Relaxed structures from a DFT study of an O vacancy near the interface of amorphous HfO2 on amorphous InGaZnO4

They can include metastable forms and reference structures, such as a clean host or a free molecule. Learned potentials proposed many of the starting structures, and made any amorphous part.

A periodic cell (Ga20Hf40In20O159Zn20, charge +1, net moment 1 μB), relaxed in r2SCAN:
259
Lattice="11 0 0 0 11 0 0 0 26.3517" pbc="T T T"
O 7.899 1.03 0.035
O 6.085 8.389 0.071
In 1.74 9.327 0.227
O 4.385 5.714 0.433
O 5.199 0.083 0.457
Ga 0.882 4.358 0.719
O 3.457 8.279 0.671
In 9.525 2.182 0.902
O 10.378 5.602 0.863
Zn 5.259 2.024 0.998
O 0.241 7.972 1.11
O 7.638 9.783 1.521
Zn 7.016 7.529 1.584
O 7.204 5.45 1.689
In 4.854 9.586 1.83
O 0.765 10.309 1.837
In 1.9 1.061 1.922
In 9.715 9.591 1.86
O 0.791 2.872 1.99
O 1.861 5.398 1.971
Zn 7.29 0.596 2.078
O 3.686 2.169 2.187
Ga 9.016 5.534 2.24
In 3.663 6.616 2.212
O 6.673 2.432 2.324
O 8.827 7.488 2.285
Ga 0.683 6.799 2.479
O 9.281 0.853 2.635
O 9.251 3.679 2.638
O 5.392 7.769 2.759
O 3.218 10.47 2.83
Zn 2.96 3.789 2.875
Zn 6.225 4.211 2.896
O 2.014 7.849 3.147
O 4.534 4.9 3.433
O 5.868 10.874 3.406
O 10.485 5.956 3.632
Ga 1.629 9.639 3.577
Zn 4.257 0.96 3.71
In 0.129 3.871 3.794
Zn 8.184 2.468 3.855
O 10.385 9.315 3.927
O 1.235 0.654 4.08
O 7.714 6.016 4.484
In 9.172 7.632 4.518
In 10.213 0.398 4.605
O 2.025 4.041 4.572
In 5.846 7.217 4.721
O 3.737 6.863 4.945
Ga 6.86 10.409 4.858
O 6.785 3.307 4.999
O 7.337 8.684 4.987
O 8.194 0.712 5.231
O 10.192 2.663 5.182
O 3.767 1.77 5.378
O 2.125 9.497 5.435
In 3.72 4.827 5.498
Ga 7.312 4.845 5.846
In 2.049 0.667 6.064
Zn 5.457 2.2 6.057
Ga 3.062 8.068 6.111
O 6.013 0.133 6.347
O 5.703 5.653 6.309
O 9.955 7.564 6.482
O 10.998 10.777 6.511
O 4.796 8.55 6.729
Zn 0.426 8.848 6.756
Ga 10.626 3.106 6.922
Ga 7.762 1.009 7.096
O 8.387 4.922 7.343
O 0.11 4.818 7.362
O 1.867 7.507 7.38
O 3.33 4.473 7.521
Ga 4.912 10.209 7.507
O 1.006 1.971 7.578
Ga 9.789 6.139 7.586
O 6.473 2.284 7.712
Zn 5.709 7.064 7.673
O 3.192 10.873 7.748
O 9.215 2.203 7.779
Zn 1.79 5.655 7.924
O 8.509 10.645 8.094
In 10.434 0.458 8.464
O 7.31 7.3 8.711
In 7.788 3.543 8.886
O 0.634 9.6 8.88
Zn 2.176 2.381 8.979
Ga 4.312 4.632 9.134
O 5.794 10.471 9.082
O 4.581 6.554 9.16
O 10.33 6.666 9.343
In 7.624 9.238 9.294
Ga 2.403 10.123 9.255
Zn 5.52 1.458 9.448
O 3.956 2.789 9.61
O 6.116 4.547 9.94
O 2.464 5.543 9.91
Ga 10.971 8.316 10.05
O 3.651 9.03 10.025
O 2.066 0.553 10.336
O 7.198 2.063 10.301
O 9.21 3.993 10.379
Ga 3.235 7.243 10.437
O 10.091 0.978 10.51
In 6.334 6.639 10.542
O 9.34 8.97 10.61
O 1.318 2.966 10.707
Ga 9.674 5.706 10.794
O 1.454 7.889 11.105
O 6.51 8.785 11.092
Ga 4.977 9.901 11.114
O 4.999 0.751 11.293
Ga 1.774 4.629 11.326
In 8.189 0.679 11.444
Zn 0.655 0.231 11.634
In 3.306 1.902 11.584
In 10.444 2.867 11.643
O 8.194 6.338 11.687
Zn 6.596 3.263 11.754
O 4.511 6.749 11.792
O 0.076 5.167 11.899
O 3.246 3.986 12.263
In 8.725 8.391 12.558
O 0.122 9.744 12.66
O 4.352 9.512 12.846
Ga 4.253 5.346 12.929
O 7.505 2.016 12.997
O 5.976 4.547 13.048
Ga 1.094 8.204 12.981
O 8.101 10.416 13.042
O 10.632 1.413 13.124
O 2.451 0.96 13.243
O 2.208 6.558 13.438
O 10.473 7.282 13.357
Zn 7.474 5.849 13.533
O 0.782 3.69 13.733
Zn 5.656 8.491 13.678
O 7.297 7.694 13.868
Zn 10.027 10.646 13.949
Hf 0.475 5.609 14.094
Zn 3.236 10.332 14.126
Hf 1.22 1.922 14.53
Hf 7.238 0.894 14.661
O 1.898 8.746 14.689
O 4.341 5.52 14.796
O 5.452 2.21 15.14
O 7.627 4.794 15.15
Hf 5.752 4.158 15.326
Hf 3.114 7.162 15.351
O 0.434 0.146 15.487
O 4.804 8.226 15.46
O 8.726 10.72 15.451
O 10.21 5.664 15.676
O 5.871 10.771 15.739
O 8.269 2.223 15.786
O 1.715 5.653 15.825
O 2.679 2.477 15.877
O 10.906 2.6 16.044
O 3.092 10.724 16.021
Hf 9.18 4.046 16.285
Hf 9.788 0.976 16.599
Hf 4.405 1.149 16.587
Hf 1.28 9.661 16.703
O 7.528 7.724 16.937
O 10.74 8.11 17.045
Hf 6.003 9.062 16.98
O 2.403 7.841 17.167
O 5.599 4.404 17.283
Hf 0.552 6.288 17.39
Hf 1.706 3.235 17.535
O 10.869 4.273 17.691
O 10.317 10.475 17.846
O 8.298 4.615 17.92
O 5.849 1.514 18.01
O 5.14 7.504 18.063
Hf 9.005 8.624 18.142
Hf 6.729 6.119 18.235
O 9.277 1.893 18.348
O 3.453 2.277 18.279
O 7.519 10.03 18.265
O 4.863 10.08 18.445
O 2.094 10.25 18.377
O 2.082 5.106 18.527
O 0.972 1.905 18.76
Hf 3.505 8.518 19.047
Hf 5.236 3.236 19.15
O 10.583 6.142 19.303
O 8.121 7.151 19.304
Hf 9.826 3.684 19.361
Hf 6.277 0.253 19.678
Hf 9.849 0.357 19.704
Hf 2.576 0.794 19.738
O 1.664 7.761 19.72
O 5.787 5.29 19.753
O 9.984 9.025 19.937
O 6.832 2.518 20.176
O 4.571 1.26 20.369
Hf 1.382 5.765 20.351
O 8.614 4.718 20.511
O 3.01 9.915 20.623
O 8.132 0.042 20.68
O 0.603 0.142 20.701
O 0.397 4.035 20.722
O 4.246 7.6 20.69
O 9.741 2.131 20.814
O 4.165 3.805 20.79
Hf 9.266 6.608 20.965
Hf 0.791 9.082 21.084
O 2.291 2.006 21.388
O 5.997 9.932 21.415
Hf 4.651 5.713 21.611
Hf 7.504 3.56 21.784
O 0.155 7.019 21.754
Hf 0.419 2.25 21.928
O 7.953 7.814 21.872
O 2.527 5.9 21.979
Hf 4.137 2.328 22.333
O 6.505 5.221 22.294
Hf 4.202 9.21 22.276
Hf 7.911 9.773 22.34
O 10.097 9.569 22.534
O 2.104 8.659 22.61
O 4.035 0.215 22.837
O 8.945 5.592 22.846
O 6.161 2.41 22.879
O 5.104 7.387 23.105
O 4.157 4.284 23.213
O 8.701 2.911 23.282
O 0.631 0.82 23.467
O 0.419 3.415 23.544
Hf 1.539 6.937 23.468
Hf 7.247 6.736 23.577
O 8.521 0.131 23.939
O 7.27 8.786 24.071
O 3.273 2.118 24.296
Hf 9.69 4.419 24.386
Hf 10.389 10.426 24.369
O 3.966 9.261 24.514
O 6.125 0.306 24.559
Hf 7.311 1.989 24.599
O 0.089 6.022 24.599
O 2.962 6.321 24.695
Hf 4.129 0.238 24.872
O 5.901 5.828 24.889
O 0.613 8.628 24.874
Hf 1.214 2.051 25.035
Hf 4.011 4.341 25.185
O 8.498 6.347 25.241
Hf 4.585 7.41 25.337
O 5.583 3.056 25.72
O 8.25 3.595 25.654
Hf 7.268 10.019 25.776
O 10.786 0.796 25.914
O 10.755 3.333 25.936
Hf 10.161 7.286 25.874
O 9.298 9.256 25.881
O 2.268 3.691 26.012
O 2.386 0.399 26.11
Zn 6.858 4.831 26.258

A periodic cell (Ga20Hf40In20O159Zn20), relaxed in r2SCAN:
259
Lattice="11 0 0 0 11 0 0 0 26.3517" pbc="T T T"
O 7.887 1.043 0.016
O 6.09 8.386 0.067
In 1.743 9.329 0.221
O 5.2 0.071 0.446
O 4.389 5.72 0.442
Ga 0.883 4.351 0.72
O 3.461 8.281 0.673
In 9.509 2.188 0.895
O 10.388 5.609 0.886
Zn 5.274 2.017 0.998
O 0.233 7.983 1.102
O 7.629 9.791 1.516
Zn 7.015 7.527 1.594
O 7.2 5.439 1.719
In 4.865 9.581 1.835
O 0.773 10.309 1.829
In 1.903 1.056 1.934
In 9.713 9.604 1.854
O 0.79 2.864 1.99
O 1.869 5.387 1.966
Zn 7.3 0.596 2.1
O 3.695 2.155 2.186
In 3.67 6.609 2.246
O 6.683 2.426 2.328
Ga 9.015 5.524 2.252
O 8.826 7.482 2.281
Ga 0.673 6.781 2.452
O 9.3 0.828 2.61
O 9.249 3.664 2.654
O 5.404 7.766 2.773
O 3.226 10.457 2.828
Zn 2.976 3.777 2.882
Zn 6.233 4.197 2.944
O 2.002 7.837 3.118
O 4.532 4.879 3.449
O 5.872 10.871 3.414
O 10.485 5.943 3.627
Ga 1.632 9.622 3.572
Zn 4.258 0.949 3.721
In 0.136 3.862 3.804
Zn 8.186 2.474 3.898
O 10.383 9.306 3.906
O 1.254 0.63 4.085
O 7.72 6.008 4.531
In 9.176 7.624 4.518
In 10.221 0.387 4.594
O 2.033 4.03 4.567
In 5.856 7.226 4.759
O 3.741 6.86 4.896
Ga 6.861 10.415 4.875
O 6.767 3.317 5.011
O 7.353 8.693 4.957
O 8.188 0.732 5.208
O 10.211 2.63 5.176
O 3.775 1.738 5.393
O 2.128 9.447 5.416
In 3.691 4.848 5.535
Ga 7.297 4.836 5.902
In 2.074 0.604 6.087
Zn 5.438 2.188 6.117
Ga 3.074 8.031 6.107
O 5.685 5.659 6.313
O 6.009 0.112 6.366
O 9.975 7.505 6.457
O 0.004 10.713 6.46
O 4.825 8.493 6.708
Zn 0.458 8.77 6.762
Ga 10.673 3.025 6.935
Ga 7.783 1.016 7.101
O 0.13 4.75 7.329
O 1.892 7.397 7.339
O 8.361 4.9 7.402
O 3.339 4.49 7.54
Ga 4.935 10.147 7.522
O 1.058 1.903 7.555
Ga 9.817 6.069 7.555
O 6.515 2.291 7.713
Zn 5.633 7 7.748
O 3.19 10.702 7.712
O 9.24 2.158 7.768
O 8.483 10.552 7.965
Zn 1.777 5.588 8.065
In 10.428 0.324 8.393
O 7.228 7.346 8.736
O 0.69 9.474 8.777
In 7.84 3.49 8.996
Zn 2.087 2.202 9.119
O 5.778 10.446 9.117
Ga 4.212 4.534 9.248
O 4.569 6.449 9.254
O 10.374 6.582 9.281
In 7.641 9.278 9.331
Ga 2.443 9.963 9.277
Zn 5.586 1.413 9.46
O 3.983 2.66 9.523
O 2.445 5.394 10.04
Ga 10.993 8.241 9.991
O 3.749 8.93 10.05
O 6.049 4.431 10.057
O 2.239 0.435 10.291
O 10.268 0.777 10.335
O 7.305 1.907 10.296
Ga 3.229 7.145 10.526
O 9.394 8.937 10.522
O 9.073 3.934 10.604
In 6.378 6.577 10.576
Ga 9.721 5.613 10.763
O 1.41 2.728 10.88
O 1.486 7.946 11.049
Ga 5.033 9.929 11.136
O 6.577 8.798 11.157
O 5.088 0.812 11.395
Ga 1.632 4.397 11.54
Zn 0.729 0.568 11.581
In 8.85 1.372 11.642
In 3.34 1.88 11.58
Zn 6.294 3.026 11.632
O 8.241 6.405 11.585
O 0.174 5.496 11.869
O 4.577 6.774 11.889
O 3.415 3.964 12.146
In 8.563 8.514 12.394
O 0.35 9.96 12.63
O 4.375 9.536 12.848
Ga 4.417 5.257 12.877
Ga 1.055 8.315 12.924
O 8.194 10.702 12.915
O 7.546 2.299 13.041
O 6.078 4.427 13.117
In 8.402 4.435 13.142
O 10.534 1.51 13.154
O 2.46 1.038 13.294
O 2.058 6.706 13.445
O 10.372 7.538 13.437
O 1.106 3.925 13.607
Zn 5.611 8.399 13.664
O 7.374 7.883 13.928
Zn 10.078 10.654 13.872
Hf 0.29 5.739 14.009
Zn 3.2 10.39 14.062
Hf 1.099 2.106 14.336
Hf 7.262 0.894 14.564
O 4.231 5.487 14.739
O 1.916 8.836 14.712
O 5.464 2.247 15.106
Zn 8.349 6.946 15.224
Hf 5.679 4.219 15.337
Hf 3.037 7.145 15.268
O 4.784 8.163 15.444
O 8.738 10.769 15.419
O 0.437 0.21 15.574
O 7.426 5.093 15.555
O 8.263 2.288 15.723
O 9.992 5.908 15.719
O 5.9 10.8 15.694
O 1.536 5.757 15.79
O 2.622 2.481 15.857
O 10.891 2.709 15.954
O 3.171 10.713 16.013
Hf 9.15 4.095 16.314
Hf 9.785 1.037 16.548
Hf 4.364 1.231 16.514
Hf 1.367 9.713 16.591
O 7.592 7.796 16.838
Hf 5.946 9.11 16.933
O 10.736 8.232 17.105
O 2.416 7.824 17.151
O 5.429 4.342 17.331
Hf 1.65 3.255 17.47
Hf 0.622 6.432 17.467
O 10.861 4.388 17.596
O 5.778 1.497 17.993
O 8.289 4.643 17.995
O 5.167 7.5 18.041
O 10.056 10.584 17.956
Hf 6.677 6.071 18.23
Hf 8.981 8.706 18.207
O 9.297 2.115 18.27
O 3.377 2.271 18.266
O 7.374 9.983 18.278
O 4.8 10.053 18.435
O 2.039 10.268 18.351
O 2.08 5.119 18.523
O 0.892 1.934 18.736
Hf 3.488 8.506 19.016
Hf 5.154 3.207 19.134
O 8.055 7.152 19.247
O 10.57 6.058 19.339
Hf 9.846 3.896 19.35
Hf 6.226 0.239 19.645
O 1.614 7.735 19.644
Hf 9.806 0.641 19.668
Hf 2.514 0.801 19.699
O 5.789 5.258 19.766
O 9.968 8.728 20
O 6.784 2.479 20.142
O 4.506 1.255 20.346
Hf 1.42 5.764 20.38
O 8.157 0.035 20.605
O 8.607 4.817 20.576
O 2.948 9.903 20.597
O 0.503 0.157 20.659
O 0.457 4.05 20.741
O 4.218 7.592 20.667
O 9.65 2.321 20.837
O 4.113 3.815 20.792
Hf 9.262 6.74 20.945
Hf 0.758 9.085 21.053
O 2.244 1.981 21.391
O 5.976 9.969 21.4
Hf 4.665 5.706 21.627
Hf 7.497 3.531 21.713
O 0.193 7.007 21.763
O 7.856 7.854 21.838
Hf 0.388 2.309 21.935
O 2.553 5.921 22.008
Hf 4.109 2.32 22.315
O 6.521 5.203 22.307
Hf 4.167 9.211 22.255
Hf 7.886 9.803 22.319
O 10.075 9.554 22.523
O 2.081 8.678 22.592
O 4.014 0.205 22.823
O 6.145 2.399 22.846
O 8.983 5.741 22.893
O 5.094 7.398 23.089
O 4.16 4.278 23.218
O 8.663 2.983 23.279
O 0.594 0.846 23.455
Hf 1.527 6.962 23.476
O 0.406 3.448 23.55
Hf 7.248 6.753 23.568
O 8.516 0.169 23.9
O 7.285 8.809 24.065
O 3.248 2.106 24.274
Hf 9.665 4.464 24.388
Hf 10.367 10.44 24.351
O 6.114 0.319 24.546
O 3.948 9.261 24.505
Hf 7.28 2.025 24.589
O 0.093 6.039 24.631
O 2.958 6.328 24.703
Hf 4.118 0.24 24.859
O 5.892 5.84 24.884
O 0.605 8.644 24.868
Hf 1.2 2.053 25.034
Hf 4.01 4.353 25.189
O 8.473 6.346 25.292
Hf 4.576 7.417 25.342
O 5.569 3.045 25.706
O 8.237 3.612 25.664
Hf 7.251 10.036 25.775
O 10.776 0.8 25.906
O 10.742 3.345 25.935
Hf 10.146 7.303 25.881
O 9.288 9.278 25.874
O 2.268 3.686 26.006
O 2.381 0.406 26.104
Zn 6.872 4.883 26.264

A periodic cell (Ga20Hf40In20O159Zn20), relaxed in r2SCAN:
259
Lattice="11 0 0 0 11 0 0 0 26.3517" pbc="T T T"
O 6.128 8.36 0.043
In 1.767 9.303 0.242
O 5.209 0.053 0.427
O 4.435 5.696 0.441
Ga 0.907 4.346 0.719
O 3.496 8.265 0.67
In 9.489 2.204 0.89
O 10.387 5.582 0.883
Zn 5.281 2.001 0.995
O 0.276 7.955 1.1
O 7.636 9.787 1.505
Zn 7.04 7.549 1.61
O 7.224 5.458 1.721
In 4.865 9.591 1.841
In 9.73 9.617 1.846
O 0.783 10.305 1.818
In 1.908 1.059 1.936
O 1.89 5.407 1.944
O 0.834 2.885 2.002
Zn 7.316 0.597 2.085
O 3.711 2.157 2.172
In 3.695 6.603 2.237
O 8.869 7.505 2.246
O 6.726 2.443 2.268
Ga 9.033 5.537 2.272
Ga 0.71 6.79 2.478
O 9.315 0.824 2.58
O 9.27 3.671 2.651
O 5.416 7.781 2.763
O 3.224 10.464 2.828
Zn 2.979 3.772 2.886
Zn 6.232 4.2 2.907
O 2.032 7.854 3.132
O 4.538 4.895 3.424
O 5.872 10.896 3.383
O 10.5 5.962 3.632
Ga 1.625 9.636 3.581
Zn 4.25 0.955 3.722
In 0.149 3.873 3.809
Zn 8.197 2.497 3.882
O 10.416 9.329 3.904
O 1.247 0.661 4.065
O 7.73 6.057 4.467
In 9.193 7.66 4.508
In 10.222 0.414 4.589
O 2.043 4.062 4.568
In 5.856 7.268 4.753
Ga 6.869 10.445 4.841
O 3.743 6.872 4.926
O 7.366 8.727 4.945
O 6.766 3.353 4.965
O 8.19 0.766 5.178
O 10.204 2.66 5.181
O 3.755 1.785 5.368
O 2.127 9.499 5.427
In 3.729 4.843 5.521
Ga 7.317 4.883 5.827
In 2.046 0.68 6.072
Zn 5.434 2.24 6.06
Ga 3.067 8.071 6.103
O 6.013 0.164 6.319
O 5.71 5.686 6.305
O 9.978 7.59 6.457
O 0.004 10.791 6.481
O 4.814 8.561 6.696
Zn 0.449 8.864 6.753
Ga 10.626 3.115 6.932
Ga 7.765 1.048 7.068
O 0.14 4.832 7.304
O 8.403 4.947 7.309
O 1.885 7.518 7.383
Ga 9.823 6.147 7.543
Ga 4.932 10.224 7.487
O 1 1.976 7.596
O 3.337 4.523 7.553
O 6.467 2.309 7.696
Zn 5.657 7.066 7.707
O 3.206 10.863 7.726
O 9.201 2.219 7.763
Zn 1.786 5.676 7.987
O 8.505 10.637 7.999
In 10.413 0.457 8.432
O 7.283 7.336 8.678
In 7.742 3.602 8.865
O 0.667 9.637 8.851
Zn 2.146 2.362 9.037
O 5.796 10.494 9.073
Ga 4.278 4.633 9.197
O 4.567 6.567 9.226
Ga 2.439 10.121 9.246
O 10.42 6.684 9.273
In 7.643 9.258 9.267
Zn 5.543 1.487 9.454
O 3.955 2.767 9.604
O 6.086 4.562 9.981
O 2.454 5.53 9.996
Ga 10.995 8.337 9.999
O 3.67 9.021 10.037
O 9.297 4.041 10.192
O 2.139 0.567 10.331
O 7.203 2.157 10.326
O 10.058 0.956 10.488
In 6.37 6.637 10.549
Ga 3.239 7.237 10.509
O 9.389 9.027 10.568
Ga 9.695 5.739 10.715
O 1.298 2.949 10.767
O 1.451 7.92 11.089
O 6.531 8.794 11.106
Ga 4.992 9.904 11.105
O 5.081 0.744 11.327
In 8.067 0.584 11.357
Ga 1.759 4.598 11.434
Zn 0.66 0.289 11.542
In 10.336 2.842 11.52
O 8.236 6.426 11.502
In 3.38 1.9 11.598
Zn 6.65 3.289 11.852
O 0.016 5.153 11.917
O 4.563 6.755 11.895
O 3.341 3.98 12.183
In 8.607 8.327 12.434
O 0.292 9.892 12.704
O 4.312 9.487 12.814
Ga 4.394 5.251 12.921
O 7.553 1.938 12.981
Ga 1.068 8.259 12.955
O 8.158 10.376 13.024
O 10.667 1.541 13.133
O 2.546 1.042 13.312
O 5.976 4.361 13.272
O 2.095 6.624 13.409
O 10.421 7.419 13.369
Zn 5.535 8.305 13.577
O 1.062 3.824 13.759
O 7.253 7.7 13.838
Zn 9.994 10.711 13.835
Hf 0.331 5.654 14.038
Zn 3.235 10.354 14.082
Hf 1.228 2.018 14.478
Hf 7.207 0.888 14.64
O 1.897 8.785 14.706
O 4.123 5.424 14.799
O 9.617 5.399 15.076
Zn 8.093 6.687 15.121
O 5.477 2.162 15.163
Hf 3.022 7.121 15.271
Hf 5.589 4.156 15.379
O 4.769 8.119 15.422
O 8.718 10.764 15.431
O 0.425 0.166 15.539
O 8.255 2.271 15.75
O 5.845 10.719 15.727
O 1.369 5.907 15.847
O 2.678 2.496 15.92
O 7.211 5.114 15.971
O 3.102 10.699 16.011
O 10.922 2.623 16.055
Hf 9.124 3.993 16.388
Hf 9.789 0.974 16.57
Hf 4.382 1.145 16.577
Hf 1.347 9.682 16.608
O 7.647 7.754 16.775
Hf 5.976 9.016 16.917
O 10.743 8.095 17.12
O 2.496 7.832 17.176
O 5.229 4.168 17.371
Hf 1.643 3.224 17.536
O 10.872 4.469 17.546
Hf 0.827 6.497 17.735
O 10.117 10.506 17.939
O 5.795 1.42 18.017
O 5.22 7.413 18.03
O 8.346 4.538 18.115
Hf 6.724 5.931 18.154
Hf 8.98 8.61 18.194
O 3.338 2.129 18.307
O 9.305 2.05 18.276
O 7.393 9.905 18.279
O 4.809 9.989 18.407
O 1.997 10.246 18.36
O 2.146 4.996 18.611
O 0.84 1.976 18.84
Hf 3.561 8.437 19.027
Hf 5.132 3.125 19.169
O 8.098 7.036 19.2
Hf 9.929 3.838 19.378
O 10.647 5.959 19.432
O 1.651 7.587 19.581
Hf 6.257 0.18 19.66
Hf 9.841 0.586 19.661
Hf 2.527 0.732 19.739
O 5.86 5.12 19.74
O 10.01 8.622 19.983
O 6.796 2.373 20.147
O 4.518 1.193 20.367
Hf 1.49 5.648 20.518
O 8.7 4.728 20.637
O 2.984 9.817 20.576
O 8.197 10.96 20.586
O 0.523 0.08 20.668
O 4.26 7.503 20.659
O 4.077 3.786 20.807
O 0.504 3.977 20.831
O 9.675 2.244 20.85
Hf 9.297 6.671 20.962
Hf 0.759 9.016 21.067
O 2.258 1.908 21.417
O 6.002 9.917 21.398
Hf 4.72 5.644 21.637
Hf 7.511 3.455 21.692
O 0.254 6.943 21.788
O 7.877 7.806 21.808
Hf 0.4 2.214 21.967
O 2.62 5.907 22.098
Hf 4.119 2.273 22.336
O 6.574 5.154 22.297
Hf 4.192 9.163 22.271
Hf 7.918 9.748 22.312
O 10.132 9.485 22.506
O 2.105 8.648 22.584
O 4.035 0.15 22.821
O 6.151 2.346 22.83
O 9.035 5.748 22.915
O 5.132 7.359 23.087
O 4.208 4.234 23.233
O 8.655 2.965 23.289
O 0.64 0.777 23.469
Hf 1.55 6.961 23.545
O 0.406 3.377 23.566
Hf 7.282 6.719 23.564
O 8.556 0.111 23.867
O 7.331 8.763 24.052
O 3.258 2.052 24.266
Hf 9.69 4.423 24.398
Hf 10.39 10.396 24.36
O 6.139 0.271 24.525
O 3.969 9.216 24.497
Hf 7.262 2.01 24.601
O 0.117 5.998 24.656
O 2.984 6.303 24.737
Hf 4.136 0.199 24.863
O 5.92 5.799 24.871
O 0.637 8.598 24.874
Hf 1.219 2.014 25.053
Hf 4.046 4.331 25.206
O 8.484 6.304 25.303
Hf 4.618 7.387 25.351
O 5.583 2.985 25.671
O 8.259 3.58 25.683
Hf 7.279 10.008 25.764
O 10.781 0.768 25.893
O 10.768 3.32 25.946
Hf 10.16 7.263 25.911
O 9.314 9.243 25.875
O 2.292 3.66 26
O 2.399 0.373 26.101
O 7.906 1.009 26.335
Zn 6.955 4.926 26.261
